Relaxed structures: P63/mmc Pr(0001) on R-3m Ba3V2O8(0001)

7 cells of Pr(0001) on 3 of Ba3V2O8(0001), with [1-540] along [10-10]; the film is strained by +1.0% and +1.0% in the plane and −1.2% along its normal. The learned potential PET-MAD placed the film on the substrate, for up to three pairs of terminations. DFT then relaxed up to 6 Å on each side of the interface, with the rest of the substrate held and the rest of the film rigid, and the same atoms of each slab alone.

The interface (Ba27O72Pr28V18), relaxed in r2SCAN+rVV10:
145
Lattice="0 9.9606 0 -8.6261 -4.9803 0 0 0 44.8" pbc="T T F"
Ba -5.745 -0.002 7.016
Ba -8.62 4.979 7.016
Ba -2.87 4.979 7.016
O -7.123 -2.504 7.478
O -2.897 0.064 7.464
O -7.234 2.442 7.474
O -1.483 2.442 7.474
O -4.248 2.477 7.478
O -5.773 5.044 7.464
O -0.022 5.044 7.464
O -4.359 7.423 7.474
O -1.373 7.457 7.478
V -2.875 1.658 8.065
V -5.75 6.638 8.065
V 0.001 6.638 8.065
O -5.752 -0.006 9.482
O -2.876 4.974 9.482
O -0.001 9.954 9.482
Ba -8.625 -1.654 9.555
Ba -2.874 -1.654 9.555
Ba -5.75 3.327 9.555
O -8.625 1.642 9.777
O -2.874 1.642 9.777
O -5.749 6.622 9.777
V -5.751 0 11.192
V 0 0 11.192
V -2.876 4.98 11.192
O -7.15 -0.808 11.759
O -4.352 -0.808 11.759
O -1.399 -0.808 11.759
O -5.751 1.616 11.759
O 0 1.615 11.759
O -7.227 4.173 11.759
O -4.274 4.173 11.759
O -1.476 4.173 11.759
O -2.875 6.596 11.759
Ba -5.751 -3.32 12.334
Ba -2.875 1.66 12.334
Ba 0 6.64 12.334
Ba -2.875 -1.66 13.965
Ba -5.751 3.32 13.965
Ba 0 3.32 13.965
O -7.227 -4.173 14.539
O -5.751 -1.615 14.539
O -7.15 0.808 14.539
O -4.352 0.808 14.539
O -1.399 0.808 14.539
O -2.875 3.365 14.539
O -4.274 5.788 14.539
O -1.476 5.788 14.539
O 0 8.345 14.539
V -5.751 0 15.123
V 0 0 15.123
V -2.875 4.98 15.123
O -2.875 -1.66 16.568
O -5.751 3.32 16.568
O 0 3.32 16.568
Ba -5.751 -3.32 16.697
Ba -2.875 1.66 16.697
Ba 0 6.64 16.697
O -5.751 0 16.826
O 0 0 16.826
O -2.875 4.98 16.826
V -2.875 -1.66 18.271
V -5.751 3.32 18.271
V 0 3.32 18.271
O -7.227 -2.468 18.854
O -4.274 -2.468 18.854
O -2.875 -0.045 18.854
O -7.15 2.512 18.854
O -4.352 2.512 18.854
O -1.399 2.512 18.854
O -5.751 4.936 18.854
O 0 4.936 18.854
O -1.476 7.493 18.854
Ba -5.751 0 19.429
Ba 0 0 19.429
Ba -2.875 4.98 19.429
Ba -5.751 -3.32 21.06
Ba -2.875 1.66 21.06
Ba 0 6.64 21.06
O -7.227 -0.852 21.635
O -4.274 -0.852 21.635
O -1.476 -0.852 21.635
O -5.751 1.705 21.635
O 0 1.705 21.635
O -7.15 4.128 21.635
O -4.352 4.128 21.635
O -1.399 4.128 21.635
O -2.875 6.685 21.635
V -2.873 -1.653 22.194
V -5.754 3.326 22.195
V 0.001 3.316 22.199
O -3.138 1.881 23.717
O -5.422 6.752 23.746
Ba -5.717 -0.101 23.793
Ba -2.911 4.904 23.791
O -0.075 6.752 23.758
O -8.601 -1.624 23.898
O -2.829 -1.509 23.885
O -5.822 3.438 23.886
Ba -0.004 9.717 23.871
V -2.936 1.612 25.401
V -5.704 6.559 25.431
V -0.028 6.524 25.452
O -7.219 0.689 25.932
O -1.524 0.773 25.977
O -1.427 5.648 25.998
O -7.123 5.73 25.996
O -0.017 8.099 26.197
O -5.799 -1.865 26.34
O -4.266 0.795 26.271
O -2.861 3.12 26.367
Ba -0.008 3.059 26.375
Ba -5.716 3.236 26.357
O -4.39 5.789 26.394
Ba -2.921 8.236 26.356
Pr -5.988 -0.014 27.968
Pr -2.706 5.02 28.066
Pr -2.615 1.474 28.485
Pr -5.895 6.383 28.54
Pr -8.623 3.931 28.562
Pr -3.162 -1.614 29.797
Pr -5.52 2.905 29.803
Pr -8.115 -2.265 31.136
Pr -0.452 6.269 31.288
Pr -2.98 3.462 31.809
Pr -5.484 0.325 31.928
Pr -1.729 -0.029 32.043
Pr -4.539 6.599 31.996
Pr -6.959 4.24 32.123
Pr -6.416 -3.673 34.844
Pr -3.951 -0.827 34.844
Pr -7.648 -0.116 34.844
Pr -1.487 2.019 34.844
Pr -5.184 2.73 34.844
Pr -2.719 5.576 34.844
Pr -0.254 8.422 34.844
Pr -8.489 -4.383 37.603
Pr -6.025 -1.537 37.603
Pr -3.56 1.309 37.603
Pr -7.257 2.02 37.603
Pr -1.095 4.154 37.603
Pr -4.792 4.866 37.603
Pr -2.328 7.712 37.603

The strained slab of P63/mmc Pr(0001) alone (Pr28), relaxed in r2SCAN+rVV10:
28
Lattice="0 9.9606 0 -8.6261 -4.9803 0 0 0 22.4" pbc="T T F"
Pr -3.26 -1.02 6.858
Pr -6.957 -0.308 6.858
Pr -0.795 1.826 6.858
Pr -4.492 2.538 6.858
Pr -8.189 3.249 6.858
Pr -2.028 5.384 6.858
Pr -5.725 6.095 6.858
Pr -7.383 -2.491 9.687
Pr -1.221 -0.357 9.687
Pr -4.918 0.355 9.687
Pr -8.615 1.066 9.687
Pr -2.454 3.201 9.687
Pr -6.15 3.912 9.687
Pr -3.686 6.758 9.687
Pr -3.257 -1.027 12.745
Pr -6.954 -0.315 12.745
Pr -0.792 1.819 12.745
Pr -4.489 2.531 12.745
Pr -8.186 3.242 12.745
Pr -2.025 5.376 12.745
Pr -5.721 6.088 12.745
Pr -5.33 -1.737 15.504
Pr -2.866 1.109 15.504
Pr -6.563 1.82 15.504
Pr -0.401 3.955 15.504
Pr -4.098 4.666 15.504
Pr -7.795 5.378 15.504
Pr -1.633 7.512 15.504
